Relaxed surfaces of Hf19Te5C12 (P-62m)

Miller indices refer to the conventional cell with roughly a = 5.9 Å, c = 19.1 Å. A slab's termination, or an adsorbate's site, needn't be the most stable one. Unless it was free, the lattice is the bulk crystal's, which may come from another functional.

A (0001) slab (24 C, 38 Hf and 10 Te atoms), relaxed in r2SCAN with the first 42 atoms held:
72
Lattice="5.8383 0 0 0 10.1122 0 0 0 34.35" pbc="T T F"
Hf 0 0 12.172
Hf 2.919 1.685 12.182
Hf 0 3.371 12.182
Hf 2.919 5.056 12.172
Hf 0 6.741 12.182
Hf 2.919 8.427 12.182
C 3.889 0 13.572
C 0.975 1.688 13.572
C 3.894 3.368 13.572
C 0.97 5.056 13.572
C 3.894 6.744 13.572
C 0.975 8.424 13.572
Hf 1.913 0 14.686
Hf 4.882 1.657 14.686
Hf 1.963 3.399 14.686
Hf 4.832 5.056 14.686
Hf 1.963 6.713 14.686
Hf 4.882 8.455 14.686
Hf 0 0 17.175
Te 2.919 1.685 17.175
Te 0 3.371 17.175
Hf 2.919 5.056 17.175
Te 0 6.741 17.175
Te 2.919 8.427 17.175
Hf 1.913 0 19.664
Hf 4.882 1.657 19.664
Hf 1.963 3.399 19.664
Hf 4.832 5.056 19.664
Hf 1.963 6.713 19.664
Hf 4.882 8.455 19.664
C 3.889 0 20.778
C 0.975 1.688 20.778
C 3.894 3.368 20.778
C 0.97 5.056 20.778
C 3.894 6.744 20.778
C 0.975 8.424 20.778
Hf 0 0 22.178
Hf 2.919 1.685 22.168
Hf 0 3.371 22.168
Hf 2.919 5.056 22.178
Hf 0 6.741 22.168
Hf 2.919 8.427 22.168
Te 2.171 0 7.489
Te 5.732 3.183 7.489
Te 5.731 6.929 7.489
Hf 0.941 5.056 9.641
Hf 3.856 0 9.729
Hf 0.987 1.677 9.678
Hf 3.921 3.358 9.687
Hf 3.921 6.754 9.687
Hf 0.987 8.435 9.677
C 4.86 1.705 10.804
C 1.926 3.359 10.775
C 4.87 5.056 10.78
C 1.926 6.753 10.775
C 4.86 8.408 10.804
C 1.979 0 10.884
C 4.899 1.686 23.466
C 1.94 3.393 23.544
C 1.939 10.092 23.546
C 4.845 5.043 23.574
C 1.952 6.741 23.569
C 4.845 8.441 23.575
Hf 0.945 1.689 24.62
Hf 3.898 0.015 24.674
Hf 3.902 3.355 24.674
Hf 0.996 5.048 24.664
Hf 3.868 6.743 24.71
Hf 1.001 8.432 24.666
Te 5.101 1.678 26.862
Te 2.818 4.868 26.858
Te 2.819 8.613 26.86

A (11-20) slab (48 C, 76 Hf and 20 Te atoms), relaxed in r2SCAN with the first 72 atoms held:
144
Lattice="10.1122 0 0 0 19.35 0 0 0 29.5957" pbc="T T F"
Hf 5.056 2.489 12.332
Hf 5.056 16.861 12.332
Hf 1.657 2.489 12.382
Hf 8.455 2.489 12.382
C 1.687 6.346 12.364
C 5.056 6.346 12.367
C 8.426 6.346 12.364
C 1.687 13.004 12.364
C 5.056 13.004 12.367
C 8.426 13.004 12.364
Hf 1.657 16.861 12.382
Hf 8.455 16.861 12.382
Hf 0 0 13.338
Te 3.371 0 13.338
Te 6.741 0 13.338
Hf 0 5.003 13.338
Hf 3.371 4.993 13.338
Hf 6.741 4.993 13.338
Te 0 9.675 13.338
Te 3.371 9.675 13.338
Te 6.741 9.675 13.338
Hf 0 14.347 13.338
Hf 3.371 14.357 13.338
Hf 6.741 14.357 13.338
C 1.688 3.603 14.313
C 5.056 3.603 14.308
C 8.424 3.603 14.313
Hf 1.687 7.481 14.312
Hf 5.056 7.481 14.31
Hf 8.425 7.481 14.312
Hf 1.687 11.869 14.312
Hf 5.056 11.869 14.31
Hf 8.425 11.869 14.312
C 1.688 15.747 14.313
C 5.056 15.747 14.308
C 8.424 15.747 14.313
Hf 0 2.489 15.251
Hf 3.399 2.489 15.301
Hf 6.713 2.489 15.301
C 0 6.346 15.286
C 3.369 6.346 15.284
C 6.743 6.346 15.284
C 0 13.004 15.286
C 3.369 13.004 15.284
C 6.743 13.004 15.284
Hf 0 16.861 15.251
Hf 3.399 16.861 15.301
Hf 6.713 16.861 15.301
Te 1.685 0 16.257
Hf 5.056 0 16.257
Te 8.427 0 16.257
Hf 1.685 4.993 16.257
Hf 5.056 5.003 16.257
Hf 8.427 4.993 16.257
Te 1.685 9.675 16.257
Te 5.056 9.675 16.257
Te 8.427 9.675 16.257
Hf 5.056 14.347 16.257
Hf 1.685 14.357 16.257
Hf 8.427 14.357 16.257
C 0 3.603 17.227
C 3.368 3.603 17.232
C 6.744 3.603 17.232
Hf 0 7.481 17.229
Hf 3.369 7.481 17.231
Hf 6.743 7.481 17.231
Hf 0 11.869 17.229
Hf 3.369 11.869 17.231
Hf 6.743 11.869 17.231
C 0 15.747 17.227
C 3.368 15.747 17.232
C 6.744 15.747 17.232
Te 0 9.675 6.956
Te 3.37 9.675 6.954
Te 6.742 9.675 6.954
Hf 1.684 7.494 8.602
Hf 5.056 7.495 8.596
Hf 8.428 7.494 8.602
Hf 1.684 11.856 8.602
Hf 5.056 11.855 8.596
Hf 8.428 11.856 8.602
C 0 6.306 9.382
C 3.373 6.309 9.381
C 6.74 6.309 9.381
C 0 13.044 9.382
C 3.373 13.041 9.381
C 6.74 13.041 9.381
Te 1.684 9.675 10.31
Te 5.056 9.675 10.309
Te 8.428 9.675 10.31
Hf 1.686 5.048 10.562
Hf 8.426 5.048 10.562
Hf 5.056 5.058 10.559
Hf 1.686 14.302 10.562
Hf 5.056 14.292 10.559
Hf 8.426 14.302 10.562
C 0 3.624 11.436
C 3.383 3.597 11.425
C 6.729 3.597 11.425
Hf 0 7.526 11.395
Hf 3.366 7.526 11.401
Hf 6.746 7.526 11.401
Hf 0 11.824 11.395
Hf 3.366 11.824 11.401
Hf 6.746 11.824 11.401
C 0 15.726 11.436
C 3.383 15.753 11.425
C 6.729 15.753 11.425
Hf 1.688 2.444 18.144
Hf 5.056 2.429 18.136
Hf 8.424 2.444 18.144
Hf 1.688 16.906 18.144
Hf 5.056 16.921 18.136
Hf 8.424 16.906 18.144
C 1.687 6.361 18.177
C 5.056 6.363 18.177
C 8.425 6.361 18.177
C 1.687 12.989 18.177
C 5.056 12.986 18.177
C 8.425 12.989 18.177
Hf 0 0 18.872
Hf 0 4.936 19.01
Hf 3.372 4.949 19.003
Hf 6.74 4.949 19.003
Hf 0 14.414 19.01
Hf 3.372 14.401 19.003
Hf 6.74 14.401 19.003
Te 3.33 0 19.061
Te 6.782 0 19.061
C 1.66 3.604 20.101
C 8.452 3.604 20.101
C 5.056 3.671 20.103
C 1.66 15.746 20.101
C 5.056 15.679 20.103
C 8.452 15.746 20.101
Hf 0 2.395 20.848
Hf 3.397 2.431 20.836
Hf 6.716 2.431 20.836
Hf 3.397 16.919 20.836
Hf 6.716 16.919 20.836
Hf 0 16.955 20.848
Hf 5.056 0 21.459
Te 2.021 0 22.317
Te 8.091 0 22.317

A (11-22) slab (48 C, 76 Hf and 20 Te atoms), relaxed in r2SCAN with the first 58 atoms held:
144
Lattice="10.1122 0 0 0 20.2116 0 0 0 28.5698" pbc="T T F"
Hf 0 4.352 11.822
Hf 3.369 4.351 11.824
Hf 6.743 4.351 11.824
C 1.687 2.984 12.427
C 5.056 2.983 12.429
C 8.426 2.984 12.427
Hf 0 13.903 12.638
Hf 3.399 13.889 12.686
Hf 6.713 13.889 12.686
Hf 1.685 11.216 12.878
Hf 5.056 11.205 12.875
Hf 8.427 11.216 12.878
Hf 0 1.417 12.971
Hf 3.371 1.407 12.968
Hf 6.741 1.407 12.968
Hf 0 8.552 13.089
Hf 3.369 8.552 13.092
Hf 6.743 8.552 13.092
C 1.688 20.007 13.5
C 5.056 20.008 13.495
C 8.424 20.007 13.5
Hf 0 18.669 14.076
Hf 3.399 18.654 14.124
Hf 6.713 18.654 14.124
C 0 12.266 14.208
C 3.368 12.264 14.213
C 6.744 12.264 14.213
Te 0 5.89 14.32
Te 3.371 5.89 14.32
Te 6.741 5.89 14.32
C 1.687 9.358 14.35
C 8.426 9.358 14.35
Te 1.685 15.995 14.32
Hf 5.056 15.995 14.32
Te 8.427 15.995 14.32
C 5.056 9.357 14.352
Hf 1.687 3.508 14.619
Hf 5.056 3.509 14.617
Hf 8.425 3.508 14.619
C 0 2.14 15.223
C 3.369 2.141 15.221
C 6.743 2.141 15.221
Hf 5.056 13.06 15.433
Hf 1.657 13.046 15.48
Hf 8.455 13.046 15.48
Hf 0 10.362 15.67
Hf 3.371 10.372 15.673
Hf 6.741 10.372 15.673
Hf 1.685 0.564 15.763
Hf 5.056 0.574 15.766
Hf 8.427 0.564 15.763
Hf 1.687 7.709 15.886
Hf 5.056 7.709 15.884
Hf 8.425 7.709 15.886
C 0 19.165 16.29
C 3.368 19.164 16.294
C 6.744 19.164 16.294
Hf 5.056 17.826 16.871
Te 0 5.716 6.751
Hf 3.355 10.537 7.675
Hf 6.757 10.537 7.675
Hf 0 10.209 7.813
Te 3.13 7.805 8.068
Te 6.983 7.805 8.068
C 1.655 11.207 8.761
C 5.056 11.233 8.771
C 8.457 11.207 8.761
Hf 1.601 4.965 8.974
Hf 8.511 4.965 8.974
Hf 5.056 5.002 9.097
C 3.375 3.736 9.528
C 6.737 3.736 9.528
C 0 3.683 9.65
Hf 5.056 9.376 10.188
Hf 5.056 2.181 10.345
Hf 1.669 9.395 10.254
Hf 8.444 9.395 10.254
Hf 0 12.039 10.261
Hf 3.368 12.013 10.291
Hf 6.744 12.013 10.291
Hf 1.693 2.195 10.351
Hf 8.42 2.195 10.351
C 0 0.625 10.741
C 3.382 0.608 10.759
C 6.73 0.608 10.759
Te 1.665 6.716 11.242
Te 8.447 6.716 11.242
Te 5.056 6.745 11.297
Te 3.168 17.012 11.311
Te 6.945 17.012 11.311
Hf 1.653 19.508 11.346
Hf 5.056 19.46 11.347
Hf 8.46 19.508 11.346
C 1.679 13.102 11.45
C 5.056 13.069 11.469
C 8.433 13.102 11.45
C 0 10.209 11.573
C 3.366 10.179 11.558
C 6.747 10.179 11.558
Hf 0 16.726 11.797
Hf 0 15.277 16.72
Hf 1.684 17.775 16.833
Hf 8.428 17.775 16.833
C 1.672 11.403 16.94
C 5.056 11.402 16.936
C 8.44 11.403 16.94
C 0 8.55 17.12
C 3.359 8.55 17.104
C 6.753 8.55 17.104
Te 3.268 15.155 17.194
Te 6.845 15.155 17.194
Hf 0 2.603 17.439
Hf 3.369 2.611 17.434
Hf 6.743 2.611 17.434
Te 1.683 4.958 17.546
Te 5.056 4.966 17.548
Te 8.429 4.958 17.546
C 1.683 1.249 18.001
C 8.43 1.249 18.001
C 5.056 1.264 17.996
Hf 0 12.376 18.127
Hf 3.376 12.313 18.166
Hf 6.737 12.313 18.166
Hf 5.056 9.634 18.258
Hf 1.677 9.658 18.302
Hf 8.436 9.658 18.302
Hf 0 19.881 18.391
Hf 3.365 19.919 18.387
Hf 6.747 19.919 18.387
C 1.659 18.298 19.044
C 8.453 18.298 19.044
C 5.056 18.4 19.103
Hf 0 16.901 19.435
Hf 3.395 17.034 19.534
Hf 6.717 17.034 19.534
C 3.36 10.61 19.699
C 6.752 10.61 19.699
Hf 5.056 14.423 19.69
C 0 10.74 19.753
Hf 1.758 11.743 20.613
Hf 8.354 11.743 20.613
Hf 5.056 11.428 20.732
Te 2.178 14.68 20.775
Te 7.934 14.68 20.775

A (11-21) slab (48 C, 76 Hf and 20 Te atoms), relaxed in r2SCAN with the first 78 atoms held:
144
Lattice="10.1122 0 0 5.0561 19.5689 0 0 0 29.5585" pbc="T T F"
C 1.687 5.549 11.813
C 5.056 5.549 11.816
C 8.426 5.549 11.813
Hf 5.056 18.698 11.83
Te 8.427 18.698 11.83
Te 11.798 18.698 11.83
C 6.744 14.99 12.256
C 10.112 14.99 12.251
C 13.48 14.99 12.256
Hf 3.371 4.066 12.574
Hf 6.741 4.066 12.574
Hf 10.112 4.076 12.576
C 5.056 12.132 12.809
C 8.426 12.133 12.807
C 11.799 12.133 12.807
C 1.688 2.547 13.331
C 5.056 2.547 13.326
C 8.424 2.547 13.331
Te 3.371 8.696 13.273
Te 6.741 8.696 13.273
Te 10.112 8.696 13.273
Hf 8.455 15.944 13.399
Hf 11.769 15.944 13.399
Hf 5.056 15.952 13.35
Hf 1.687 6.381 13.909
Hf 5.056 6.382 13.906
Hf 8.425 6.381 13.909
Hf 6.741 13.326 13.971
Hf 10.112 13.315 13.97
Hf 13.483 13.326 13.971
Hf 3.399 1.297 14.142
Hf 6.713 1.297 14.142
Hf 10.112 1.305 14.093
Hf 5.056 10.72 14.561
Hf 8.425 10.72 14.563
Hf 11.799 10.72 14.563
C 3.369 5.114 14.7
C 6.743 5.114 14.7
C 10.112 5.114 14.702
Te 6.741 18.263 14.716
Hf 10.112 18.263 14.716
Te 13.483 18.263 14.716
C 5.056 14.555 15.138
C 8.424 14.554 15.142
C 11.8 14.554 15.142
Hf 1.685 3.631 15.461
Hf 5.056 3.641 15.463
Hf 8.427 3.631 15.461
C 3.369 11.697 15.693
C 6.743 11.697 15.693
C 10.112 11.697 15.695
C 3.368 2.111 16.217
C 6.744 2.111 16.217
C 10.112 2.112 16.213
Te 5.056 8.26 16.159
Te 8.427 8.26 16.159
Te 11.798 8.26 16.159
Hf 10.112 15.516 16.237
Hf 6.713 15.509 16.286
Hf 13.511 15.509 16.286
Hf 3.369 5.946 16.795
Hf 6.743 5.946 16.795
Hf 10.112 5.946 16.793
Hf 5.056 12.88 16.856
Hf 8.427 12.89 16.858
Hf 11.798 12.89 16.858
Hf 1.657 0.862 17.028
Hf 5.056 0.869 16.979
Hf 8.455 0.862 17.028
Hf 3.369 10.284 17.45
Hf 6.743 10.284 17.45
Hf 10.112 10.285 17.447
C 1.687 4.679 17.586
C 5.056 4.678 17.589
C 8.426 4.679 17.586
Hf 5.056 17.827 17.603
Te 8.427 17.827 17.603
Te 11.798 17.827 17.603
Te 3.372 9.647 6.957
Te 6.741 9.647 6.958
Te 10.113 9.646 6.96
Hf 5.056 7.236 8.261
Hf 8.426 7.241 8.266
Hf 11.798 7.242 8.267
C 3.371 5.953 8.857
C 6.74 5.954 8.857
C 10.112 5.955 8.863
Hf 5.056 11.554 8.904
Hf 8.429 11.555 8.908
Hf 11.796 11.554 8.908
Hf 1.688 4.532 9.842
Hf 5.056 4.523 9.845
Hf 8.425 4.531 9.843
C 3.372 12.602 9.858
C 6.741 12.601 9.857
C 10.114 12.605 9.857
Te 5.056 9.146 10.277
Te 8.426 9.147 10.279
Te 11.797 9.147 10.279
C 3.382 2.972 10.487
C 6.73 2.972 10.487
C 10.113 3.002 10.482
Hf 3.368 6.859 11.035
Hf 6.746 6.859 11.036
Hf 10.112 6.863 11.032
Hf 5.055 13.684 11.212
Hf 8.43 13.696 11.216
Hf 11.794 13.695 11.215
Hf 1.66 1.741 11.257
Hf 5.056 1.715 11.265
Hf 8.453 1.741 11.258
Hf 3.367 11.114 11.677
Hf 6.746 11.114 11.677
Hf 10.111 11.114 11.674
C 6.745 14.054 17.955
C 10.145 14.084 17.973
C 13.497 14.071 17.972
Hf 3.371 3.204 18.181
Hf 6.736 3.194 18.188
Hf 10.106 3.225 18.174
C 8.436 11.243 18.539
C 11.81 11.25 18.544
C 5.064 11.235 18.553
Hf 5.098 15.133 19.042
Hf 8.439 15.135 19.048
C 8.369 1.725 19.118
C 1.645 1.792 19.108
C 5.051 1.783 19.102
Hf 11.86 15.197 19.095
Hf 3.396 12.512 19.546
Hf 10.136 12.528 19.542
Hf 6.765 12.51 19.566
Hf 3.359 0.51 19.665
Hf 6.636 0.451 19.706
Hf 10.116 0.558 19.705
Hf 9.728 17.5 20.118
Te 6.564 17.67 20.688
C 8.469 13.625 20.812
C 5.137 13.682 20.842
C 11.836 13.66 20.837
Hf 6.869 14.827 21.59
Hf 10.124 14.732 21.681
Hf 13.522 14.711 21.657
Te 12.037 17.183 21.776

A (11-23) slab (48 C, 76 Hf and 20 Te atoms), relaxed in r2SCAN with the first 72 atoms held:
144
Lattice="10.1122 0 0 5.0561 21.2394 0 0 0 28.5993" pbc="T T F"
C 5.056 11.539 11.757
C 8.424 11.537 11.761
C 11.8 11.537 11.761
Hf 5.056 20.983 11.763
Hf 8.427 20.974 11.758
Hf 11.798 20.974 11.758
C 6.744 19.306 12.073
C 10.112 19.308 12.069
C 13.48 19.306 12.073
Te 6.741 15.221 12.359
Hf 10.112 15.221 12.359
Te 13.483 15.221 12.359
Hf 5.056 17.904 12.469
Hf 8.455 17.883 12.514
Hf 11.769 17.883 12.514
Hf 3.369 6.8 12.821
Hf 6.743 6.8 12.821
Hf 10.112 6.801 12.819
Hf 5.056 9.46 12.956
Hf 8.427 9.469 12.96
Hf 11.798 9.469 12.96
Hf 3.399 12.145 13.121
Hf 6.713 12.145 13.121
Hf 10.112 12.165 13.076
Hf 1.687 1.6 13.672
Hf 5.056 1.601 13.669
Hf 8.425 1.6 13.672
Te 3.371 4 13.689
Te 6.741 4 13.689
Te 10.112 4 13.689
C 3.369 0.165 14.089
C 6.743 0.165 14.089
C 10.112 0.164 14.091
C 5.056 7.433 14.176
C 8.426 7.434 14.174
C 11.799 7.434 14.174
C 3.368 10.333 14.421
C 6.744 10.333 14.421
C 10.112 10.335 14.416
Hf 6.741 19.77 14.418
Hf 10.112 19.78 14.422
Hf 13.483 19.77 14.418
C 5.056 18.104 14.728
C 8.424 18.102 14.733
C 11.8 18.102 14.733
Hf 5.056 14.018 15.019
Te 8.427 14.018 15.019
Te 11.798 14.018 15.019
Hf 10.112 16.7 15.128
Hf 6.713 16.68 15.173
Hf 13.511 16.68 15.173
Hf 1.687 5.597 15.481
Hf 5.056 5.598 15.478
Hf 8.425 5.597 15.481
Hf 3.371 8.266 15.619
Hf 6.741 8.266 15.619
Hf 10.112 8.256 15.615
Hf 5.056 10.962 15.735
Hf 8.455 10.941 15.78
Hf 11.769 10.941 15.78
Hf 3.369 0.396 16.331
Hf 6.743 0.396 16.331
Hf 10.112 0.397 16.329
Te 1.685 2.796 16.348
Te 5.056 2.796 16.348
Te 8.427 2.796 16.348
C 6.743 20.201 16.748
C 13.482 20.201 16.748
C 3.369 6.23 16.834
C 6.743 6.23 16.834
C 10.112 6.23 16.836
C 10.112 20.2 16.75
Te 10.112 4.814 6.153
Te 3.129 6.716 7.731
Te 6.983 6.716 7.731
Hf 3.355 9.478 7.701
Hf 6.757 9.478 7.701
Hf 10.112 9.149 7.794
Hf 1.6 3.818 8.275
Hf 8.512 3.818 8.275
Hf 5.056 3.837 8.39
C 3.37 2.521 8.655
C 6.742 2.521 8.655
C 10.112 2.467 8.806
C 5.056 10.031 8.874
C 8.454 10.002 8.867
C 11.77 10.002 8.867
Hf 1.693 0.887 9.272
Hf 5.056 0.874 9.259
Hf 8.419 0.887 9.272
C 5.056 20.525 9.444
Te 8.136 16.668 9.468
Te 12.089 16.668 9.468
C 8.443 20.498 9.466
C 11.781 20.498 9.466
Hf 10.112 19.068 9.846
Hf 6.699 19.116 9.861
Hf 13.525 19.116 9.861
Hf 5.056 8.013 10.044
Hf 8.44 8.02 10.115
Hf 11.784 8.02 10.115
Hf 5.056 16.22 10.096
Hf 3.368 10.614 10.492
Hf 6.744 10.614 10.492
Hf 10.112 10.638 10.468
Te 1.664 5.247 10.751
Te 8.448 5.247 10.751
Te 5.056 5.271 10.796
Hf 3.393 2.85 11.006
Hf 6.72 2.85 11.006
Hf 10.112 2.82 11.06
C 1.696 1.372 11.43
C 5.056 1.365 11.435
C 8.416 1.372 11.43
C 3.367 8.624 11.512
C 6.746 8.624 11.512
C 10.112 8.648 11.529
Hf 5.056 18.617 16.929
Hf 8.428 18.608 16.921
Hf 11.797 18.608 16.921
C 8.423 9.121 17.031
C 11.802 9.121 17.031
C 5.056 9.165 17.067
Hf 10.112 13.019 17.327
C 6.729 16.952 17.416
C 10.112 16.988 17.427
C 13.495 16.952 17.416
Hf 5.056 15.571 17.617
Hf 8.465 15.572 17.604
Hf 11.76 15.572 17.604
Te 3.147 12.777 17.926
Te 6.965 12.777 17.926
Hf 5.056 7.172 18.099
Hf 8.419 7.158 18.099
Hf 11.805 7.158 18.099
Hf 3.338 9.84 18.43
Hf 6.774 9.84 18.43
Hf 10.112 9.796 18.372
C 3.384 7.832 19.662
C 6.728 7.832 19.662
C 10.112 7.895 19.67
Hf 8.386 8.65 20.724
Hf 11.839 8.65 20.724
Hf 5.056 8.658 20.735

A (10-10) slab (36 C, 57 Hf and 15 Te atoms), relaxed in r2SCAN:
108
Lattice="5.8383 0 0 0 19.35 0 0 0 28.4885" pbc="T T F"
Te 5.402 9.675 6.43
Te 2.378 0 6.466
Hf 3.683 7.431 7.47
Hf 3.683 11.919 7.47
C 1.872 6.357 7.614
C 1.872 12.993 7.614
Hf 2.235 2.52 7.691
C 3.99 3.64 7.71
Hf 5.823 4.973 7.744
Hf 5.823 14.377 7.744
C 3.99 15.71 7.71
Hf 2.235 16.83 7.691
Te 2.814 9.675 8.87
C 4.803 6.395 9.122
Hf 0.9 7.527 9.1
Hf 0.9 11.823 9.1
C 4.803 12.955 9.122
C 0.981 3.654 9.205
C 0.981 15.696 9.205
Hf 4.823 2.563 9.329
Hf 2.878 5.049 9.252
Hf 2.878 14.301 9.252
Hf 4.823 16.787 9.329
Hf 3.072 0 9.372
Te 0.086 0 10.277
Te 5.743 9.675 10.709
Hf 3.822 7.525 10.841
Hf 3.822 11.825 10.841
Hf 1.916 2.514 10.901
C 3.841 3.684 10.945
Hf 5.792 5.061 10.898
C 1.864 6.417 10.861
C 1.864 12.933 10.861
Hf 5.792 14.289 10.898
C 3.841 15.666 10.945
Hf 1.916 16.836 10.901
Te 2.961 0 12.519
Hf 0.896 7.531 12.536
Te 2.837 9.675 12.489
Hf 0.896 11.819 12.536
Hf 4.823 2.528 12.608
C 0.915 3.658 12.587
Hf 2.85 5.042 12.569
C 4.78 6.422 12.559
C 4.78 12.928 12.559
Hf 2.85 14.308 12.569
C 0.915 15.692 12.587
Hf 4.823 16.822 12.608
Hf 5.814 0 14.244
Hf 1.846 2.538 14.244
C 3.828 3.665 14.244
Hf 5.772 5.058 14.244
C 1.86 6.417 14.244
Hf 3.807 7.522 14.244
Te 5.752 9.675 14.244
Hf 3.807 11.828 14.244
C 1.86 12.933 14.244
Hf 5.772 14.292 14.244
C 3.828 15.685 14.244
Hf 1.846 16.812 14.244
Hf 4.823 2.528 15.88
C 0.915 3.658 15.901
Hf 2.85 5.042 15.919
C 4.78 6.422 15.93
C 4.78 12.928 15.93
Hf 2.85 14.308 15.919
C 0.915 15.692 15.901
Hf 4.823 16.822 15.88
Te 2.961 0 15.97
Hf 0.896 7.531 15.953
Te 2.837 9.675 16
Hf 0.896 11.819 15.953
C 3.841 3.684 17.543
C 3.841 15.666 17.543
Hf 1.916 2.514 17.588
Hf 5.792 5.061 17.591
C 1.864 6.417 17.628
Hf 3.822 7.525 17.647
Hf 3.822 11.825 17.647
C 1.864 12.933 17.628
Hf 5.792 14.289 17.591
Hf 1.916 16.836 17.588
Te 5.743 9.675 17.78
Te 0.086 0 18.212
Hf 3.072 0 19.117
Hf 4.823 2.563 19.16
Hf 2.878 5.049 19.236
Hf 2.878 14.301 19.236
Hf 4.823 16.787 19.16
C 0.981 3.654 19.284
C 0.981 15.696 19.284
C 4.803 6.395 19.367
Hf 0.9 7.527 19.389
Hf 0.9 11.823 19.389
C 4.803 12.955 19.367
Te 2.814 9.675 19.619
Hf 5.823 4.973 20.744
Hf 5.823 14.377 20.744
Hf 2.235 2.52 20.797
C 3.99 3.64 20.778
C 3.99 15.71 20.778
Hf 2.235 16.83 20.797
C 1.872 6.357 20.874
C 1.872 12.993 20.874
Hf 3.683 7.431 21.018
Hf 3.683 11.919 21.018
Te 2.378 0 22.022
Te 5.402 9.675 22.059
